Relaxed crystal structures

LiTlPbO4 (Imma), relaxed in r2SCAN:
{"group": "Imma", "cell": {"a": 6.542, "b": 6.585, "c": 9.32}, "sites": [["Li", "4e", 0, 0.25, 0.6118], ["Tl", "4a", 0, 0, 0], ["Pb", "4c", 0.25, 0.25, 0.25], ["O", "8h", 0, 0.0235, 0.247], ["O", "8i", 0.2379, 0.25, 0.0164]]}

Li3PbBi3Te7 (R3), relaxed in r2SCAN:
{"group": "R3", "cell": {"a": 11.772, "c": 10.911}, "sites": [["Pb", "3a", 0, 0, 0], ["Bi", "9b", 0.1339, 0.4315, -0.0163], ["Li", "9b", 0.8316, 0.572, -0.0285], ["Te", "3a", 0, 0, 0.4866], ["Te", "9b", 0.1398, 0.4296, 0.4811], ["Te", "9b", 0.866, 0.5819, 0.4921]]}

Li3PbSb3Te7 (R3), relaxed in r2SCAN:
{"group": "R3", "cell": {"a": 11.613, "c": 10.773}, "sites": [["Pb", "3a", 0, 0, 0], ["Sb", "9b", 0.1351, 0.432, -0.0157], ["Li", "9b", 0.8336, 0.5713, -0.0282], ["Te", "3a", 0, 0, 0.4835], ["Te", "9b", 0.1353, 0.4268, 0.4806], ["Te", "9b", 0.8641, 0.5825, 0.4969]]}

Li3GeSb3Te7 (R3), relaxed in r2SCAN:
{"group": "R3", "cell": {"a": 11.437, "c": 10.767}, "sites": [["Ge", "3a", 0, 0, 0], ["Sb", "9b", 0.1286, 0.4226, -0.0211], ["Li", "9b", 0.8419, 0.576, -0.021], ["Te", "3a", 0, 0, 0.4631], ["Te", "9b", 0.1483, 0.4261, 0.4642], ["Te", "9b", 0.8538, 0.5686, 0.4584]]}

Li3Lu4Mg3Ni4Bi7 (R3), relaxed in r2SCAN:
{"group": "R3", "cell": {"a": 12.09, "c": 11.584}, "sites": [["Lu", "3a", 0, 0, 0], ["Lu", "9b", 0.1499, 0.4239, -0.019], ["Li", "9b", 0.8838, 0.6106, 0.035], ["Ni", "3a", 0, 0, 0.2314], ["Mg", "9b", 0.1631, 0.4546, 0.2599], ["Ni", "9b", 0.8529, 0.5723, 0.2564], ["Bi", "3a", 0, 0, 0.4629], ["Bi", "9b", 0.1509, 0.4309, 0.5072], ["Bi", "9b", 0.8569, 0.5747, 0.4971]]}

Li3SnSb3Te6Se (R3), relaxed in r2SCAN:
{"group": "R3", "cell": {"a": 11.459, "c": 10.708}, "sites": [["Sn", "3a", 0, 0, 0], ["Sb", "9b", 0.1383, 0.434, -0.014], ["Li", "9b", 0.8122, 0.5466, -0.043], ["Se", "3a", 0, 0, 0.4821], ["Te", "9b", 0.1366, 0.4308, 0.4916], ["Te", "9b", 0.8646, 0.58, 0.5022]]}

Li3GeAs3Te7 (R3), relaxed in r2SCAN:
{"group": "R3", "cell": {"a": 11.051, "c": 10.667}, "sites": [["Ge", "3a", 0, 0, 0], ["As", "9b", 0.1266, 0.4155, -0.0062], ["Li", "9b", 0.8523, 0.5803, -0.0172], ["Te", "3a", 0, 0, 0.4505], ["Te", "9b", 0.1403, 0.421, 0.4631], ["Te", "9b", 0.8523, 0.5747, 0.4569]]}

Li3GeAs3Te7 (P1), relaxed in r2SCAN:
{"group": "P1", "cell": {"a": 7.269, "b": 7.314, "c": 7.536, "alpha": 98.41, "beta": 100.08, "gamma": 97.49}, "sites": [["Ge", "1a", 0, 0, 0], ["As", "1a", 0.0916, 0.2818, 0.5808], ["As", "1a", 0.5867, 0.1628, 0.2639], ["As", "1a", 0.3009, 0.5945, 0.1128], ["Li", "1a", 0.8368, 0.7184, 0.3847], ["Li", "1a", 0.3618, 0.8232, 0.7072], ["Li", "1a", 0.7006, 0.4185, 0.8399], ["Te", "1a", 0.4832, 0.4855, 0.4198], ["Te", "1a", 0.6072, 0.7567, 0.0134], ["Te", "1a", 0.0206, 0.6069, 0.727], ["Te", "1a", 0.7545, 0.0716, 0.5807], ["Te", "1a", 0.3003, 0.1766, 0.8681], ["Te", "1a", 0.8971, 0.3208, 0.1628], ["Te", "1a", 0.2003, 0.8933, 0.3031]]}

Li6SnGeSb6Te14 (R3), relaxed in r2SCAN:
{"group": "R3", "cell": {"a": 11.492, "c": 21.51}, "sites": [["Ge", "3a", 0, 0, 0.0028], ["Sn", "3a", 0, 0, 0.4974], ["Sb", "9b", 0.869, 0.577, -0.0093], ["Sb", "9b", 0.8705, 0.5745, 0.4922], ["Li", "9b", 0.1555, 0.4223, -0.0088], ["Li", "9b", 0.1589, 0.4242, 0.4909], ["Te", "3a", 0, 0, 0.2342], ["Te", "3a", 0, 0, 0.7335], ["Te", "9b", 0.8531, 0.5733, 0.2346], ["Te", "9b", 0.8549, 0.5756, 0.7339], ["Te", "9b", 0.1383, 0.4198, 0.2352], ["Te", "9b", 0.1468, 0.4319, 0.7321]]}

Li2CdCl4 (P4122), relaxed in r2SCAN:
{"group": "P4_122", "cell": {"a": 7.524, "c": 10.643}, "sites": [["Li", "4a", 0, 0.2278, 0], ["Cd", "4b", 0.5, 0.2327, 0], ["Li", "4c", 0.2502, 0.2502, 0.375], ["Cl", "8d", 0.9971, 0.7553, 0.2587], ["Cl", "8d", 0.5166, 0.2478, 0.2481]]}

Li3GeSb3Te7 (R3m), relaxed in r2SCAN:
{"group": "R3m", "cell": {"a": 4.303, "c": 74.571}, "sites": [["Ge", "3a", 0, 0, 0], ["Te", "3a", 0, 0, 0.3534], ["Li", "3a", 0, 0, 0.7114], ["Te", "3a", 0, 0, 0.0675], ["Sb", "3a", 0, 0, 0.4253], ["Te", "3a", 0, 0, 0.7828], ["Li", "3a", 0, 0, 0.1399], ["Te", "3a", 0, 0, 0.4962], ["Sb", "3a", 0, 0, 0.8539], ["Te", "3a", 0, 0, 0.2115], ["Li", "3a", 0, 0, 0.5685], ["Te", "3a", 0, 0, 0.9247], ["Sb", "3a", 0, 0, 0.2828], ["Te", "3a", 0, 0, 0.6402]]}

Li3GeSb3Te7 (P3m1), relaxed in r2SCAN:
{"group": "P3m1", "cell": {"a": 4.374, "c": 25.422}, "sites": [["Te", "1a", 0, 0, 0], ["Sb", "1b", "1/3", "2/3", 0.0642], ["Te", "1c", "2/3", "1/3", 0.1444], ["Ge", "1a", 0, 0, 0.2066], ["Te", "1b", "1/3", "2/3", 0.2773], ["Li", "1c", "2/3", "1/3", 0.3155], ["Li", "1b", "1/3", "2/3", 0.3865], ["Te", "1c", "2/3", "1/3", 0.4299], ["Sb", "1a", 0, 0, 0.5074], ["Te", "1b", "1/3", "2/3", 0.5714], ["Li", "1b", "1/3", "2/3", 0.6861], ["Te", "1c", "2/3", "1/3", 0.7248], ["Sb", "1a", 0, 0, 0.8032], ["Te", "1b", "1/3", "2/3", 0.8678]]}
